Relaxed surfaces of TiFePt2 (P4/mmm)

Miller indices refer to the conventional cell with roughly a = 3.9 Å, c = 3.8 Å. A slab's termination, or an adsorbate's site, needn't be the most stable one. Unless it was free, the lattice is the bulk crystal's, which may come from another functional.

A (111) slab (4 Fe, 8 Pt and 4 Ti atoms, net moment 9.3 μB), relaxed in r2SCAN:
16
Lattice="5.4462 0 0 2.691 4.7349 0 0 0 21.3829" pbc="T T F"
Fe 3.964 2.307 7.362
Pt 6.639 2.278 7.379
Pt 5.261 4.646 7.379
Ti 8.031 4.673 7.378
Ti 5.454 3.174 9.507
Fe 1.385 0.806 9.59
Pt 4.106 0.805 9.573
Pt 2.729 3.172 9.573
Pt 5.472 1.6 11.81
Pt 4.095 3.967 11.81
Fe 6.817 3.967 11.792
Ti 2.747 1.599 11.876
Ti 0.17 0.099 14.005
Pt 2.941 0.126 14.004
Pt 1.563 2.494 14.004
Fe 4.237 2.465 14.021

A (111) slab with H added as an adsorbate (12 Fe, 1 H, 24 Pt and 12 Ti atoms, net moment 27.4 μB), relaxed in r2SCAN with the first 24 atoms held:
49
Lattice="8.1372 4.7349 0 -0.0642 9.4699 0 0 0 21.3829" pbc="T T F"
Pt 1.193 2.278 6.129
Fe 3.964 2.307 6.112
Pt 5.261 4.646 6.129
Ti 2.585 4.673 6.128
Ti 8.031 4.673 6.128
Fe 1.209 7.042 6.112
Pt 3.884 7.013 6.129
Fe 6.655 7.042 6.112
Pt 2.506 9.381 6.129
Ti 5.276 9.408 6.128
Pt 7.952 9.381 6.129
Pt 6.575 11.748 6.129
Fe 1.385 0.806 8.34
Ti 0.008 3.174 8.257
Pt 2.729 3.172 8.323
Ti 5.454 3.174 8.257
Pt 1.351 5.54 8.323
Fe 4.076 5.541 8.34
Pt 6.797 5.54 8.323
Pt -0.026 7.907 8.323
Ti 2.699 7.909 8.257
Pt 5.42 7.907 8.323
Pt 4.042 10.275 8.323
Fe 6.767 10.276 8.34
Fe 1.378 3.969 10.543
Fe 4.066 8.695 10.545
Fe 6.756 13.437 10.55
Pt 0.05 1.609 10.568
Pt 4.09 3.965 10.561
Ti -0.009 6.333 10.626
Pt 2.717 6.333 10.556
Ti 5.445 6.33 10.627
Pt 1.337 8.695 10.552
Pt 6.787 8.703 10.554
Ti 2.691 11.058 10.606
Pt 5.398 11.069 10.567
Pt 0.169 4.854 12.748
Pt 2.864 9.561 12.731
Pt 1.489 2.446 12.766
Ti 2.855 4.839 12.755
Pt 5.625 4.85 12.751
Fe 1.465 7.182 12.761
Pt 4.242 7.209 12.752
Fe 6.905 7.183 12.76
Ti 0.079 9.53 12.753
Ti 5.538 9.555 12.756
Fe 4.178 11.917 12.755
Pt 6.928 11.948 12.758
H 2.714 3.001 13.828

A (111) slab with H added as an adsorbate (12 Fe, 1 H, 24 Pt and 12 Ti atoms, net moment 28.4 μB), relaxed in r2SCAN with the first 24 atoms held:
49
Lattice="8.1372 4.7349 0 -0.0642 9.4699 0 0 0 21.3829" pbc="T T F"
Pt 1.193 2.278 6.129
Fe 3.964 2.307 6.112
Pt 5.261 4.646 6.129
Ti 2.585 4.673 6.128
Ti 8.031 4.673 6.128
Fe 1.209 7.042 6.112
Pt 3.884 7.013 6.129
Fe 6.655 7.042 6.112
Pt 2.506 9.381 6.129
Ti 5.276 9.408 6.128
Pt 7.952 9.381 6.129
Pt 6.575 11.748 6.129
Fe 1.385 0.806 8.34
Ti 0.008 3.174 8.257
Pt 2.729 3.172 8.323
Ti 5.454 3.174 8.257
Pt 1.351 5.54 8.323
Fe 4.076 5.541 8.34
Pt 6.797 5.54 8.323
Pt -0.026 7.907 8.323
Ti 2.699 7.909 8.257
Pt 5.42 7.907 8.323
Pt 4.042 10.275 8.323
Fe 6.767 10.276 8.34
Pt 4.104 3.972 10.539
Fe 6.816 3.978 10.537
Fe 4.055 8.708 10.538
Pt 0.039 1.608 10.556
Ti 2.747 1.614 10.631
Fe 1.387 3.959 10.554
Ti -0.011 6.337 10.623
Pt 2.712 6.338 10.561
Ti 5.436 6.33 10.603
Pt 1.333 8.706 10.57
Pt 6.781 8.692 10.584
Pt 5.409 11.066 10.561
Ti 2.866 4.826 12.737
Pt 0.191 4.897 12.748
Pt 5.612 4.865 12.735
Pt 4.269 7.24 12.738
Pt 2.893 9.605 12.747
Pt 6.943 11.99 12.741
Ti 0.141 0.148 12.78
Pt 1.577 2.532 12.814
Fe 4.227 2.486 12.761
Fe 1.488 7.229 12.777
Fe 6.956 7.19 12.827
Ti 5.566 9.575 12.759
H 0.221 1.88 13.862

A (111) slab with H added as an adsorbate (12 Fe, 1 H, 24 Pt and 12 Ti atoms, net moment 27.3 μB), relaxed in r2SCAN with the first 24 atoms held:
49
Lattice="8.1372 4.7349 0 -0.0642 9.4699 0 0 0 21.3829" pbc="T T F"
Pt 1.193 2.278 6.129
Fe 3.964 2.307 6.112
Pt 5.261 4.646 6.129
Ti 2.585 4.673 6.128
Ti 8.031 4.673 6.128
Fe 1.209 7.042 6.112
Pt 3.884 7.013 6.129
Fe 6.655 7.042 6.112
Pt 2.506 9.381 6.129
Ti 5.276 9.408 6.128
Pt 7.952 9.381 6.129
Pt 6.575 11.748 6.129
Fe 1.385 0.806 8.34
Ti 0.008 3.174 8.257
Pt 2.729 3.172 8.323
Ti 5.454 3.174 8.257
Pt 1.351 5.54 8.323
Fe 4.076 5.541 8.34
Pt 6.797 5.54 8.323
Pt -0.026 7.907 8.323
Ti 2.699 7.909 8.257
Pt 5.42 7.907 8.323
Pt 4.042 10.275 8.323
Fe 6.767 10.276 8.34
Pt 0.029 1.601 10.554
Fe 1.374 3.977 10.554
Pt 4.097 3.969 10.554
Ti -0.004 6.336 10.634
Pt 2.716 6.335 10.554
Ti 5.443 6.338 10.627
Pt 1.339 8.702 10.554
Fe 4.07 8.707 10.554
Pt 6.801 8.71 10.556
Ti 2.689 11.07 10.627
Pt 5.423 11.079 10.556
Fe 6.763 13.434 10.554
Ti 0.154 0.111 12.743
Ti 2.863 4.814 12.743
Fe 1.477 7.197 12.739
Ti 5.495 9.536 12.746
Pt 1.547 2.489 12.752
Pt 0.166 4.831 12.804
Pt 5.619 4.851 12.752
Pt 4.233 7.21 12.751
Fe 6.898 7.196 12.76
Pt 2.849 9.588 12.751
Fe 4.154 11.911 12.76
Pt 6.909 11.963 12.804
H 7.952 10.965 13.855

A (111) slab (12 Fe, 24 Pt and 12 Ti atoms, net moment 28.1 μB), relaxed in r2SCAN with the first 24 atoms held:
48
Lattice="8.1372 4.7349 0 -0.0642 9.4699 0 0 0 21.3829" pbc="T T F"
Pt 1.193 2.278 6.129
Fe 3.964 2.307 6.112
Pt 5.261 4.646 6.129
Ti 2.585 4.673 6.128
Ti 8.031 4.673 6.128
Fe 1.209 7.042 6.112
Pt 3.884 7.013 6.129
Fe 6.655 7.042 6.112
Pt 2.506 9.381 6.129
Ti 5.276 9.408 6.128
Pt 7.952 9.381 6.129
Pt 6.575 11.748 6.129
Fe 1.385 0.806 8.34
Ti 0.008 3.174 8.257
Pt 2.729 3.172 8.323
Ti 5.454 3.174 8.257
Pt 1.351 5.54 8.323
Fe 4.076 5.541 8.34
Pt 6.797 5.54 8.323
Pt -0.026 7.907 8.323
Ti 2.699 7.909 8.257
Pt 5.42 7.907 8.323
Pt 4.042 10.275 8.323
Fe 6.767 10.276 8.34
Fe 1.373 3.966 10.542
Fe 6.818 3.968 10.541
Fe 4.062 8.7 10.54
Pt 0.025 1.601 10.561
Ti 2.747 1.598 10.621
Pt 4.096 3.966 10.561
Ti -0.008 6.334 10.623
Pt 2.715 6.333 10.562
Ti 5.436 6.331 10.618
Pt 1.338 8.701 10.562
Pt 6.785 8.702 10.562
Pt 5.407 11.069 10.562
Pt 1.568 2.498 12.75
Pt 0.191 4.864 12.75
Pt 5.638 4.866 12.75
Pt 4.259 7.232 12.749
Pt 2.883 9.599 12.749
Ti 0.174 0.104 12.757
Fe 4.242 2.47 12.776
Ti 2.868 4.836 12.759
Fe 1.488 7.204 12.773
Fe 6.93 7.209 12.776
Ti 5.56 9.571 12.755
Pt 6.95 11.967 12.75
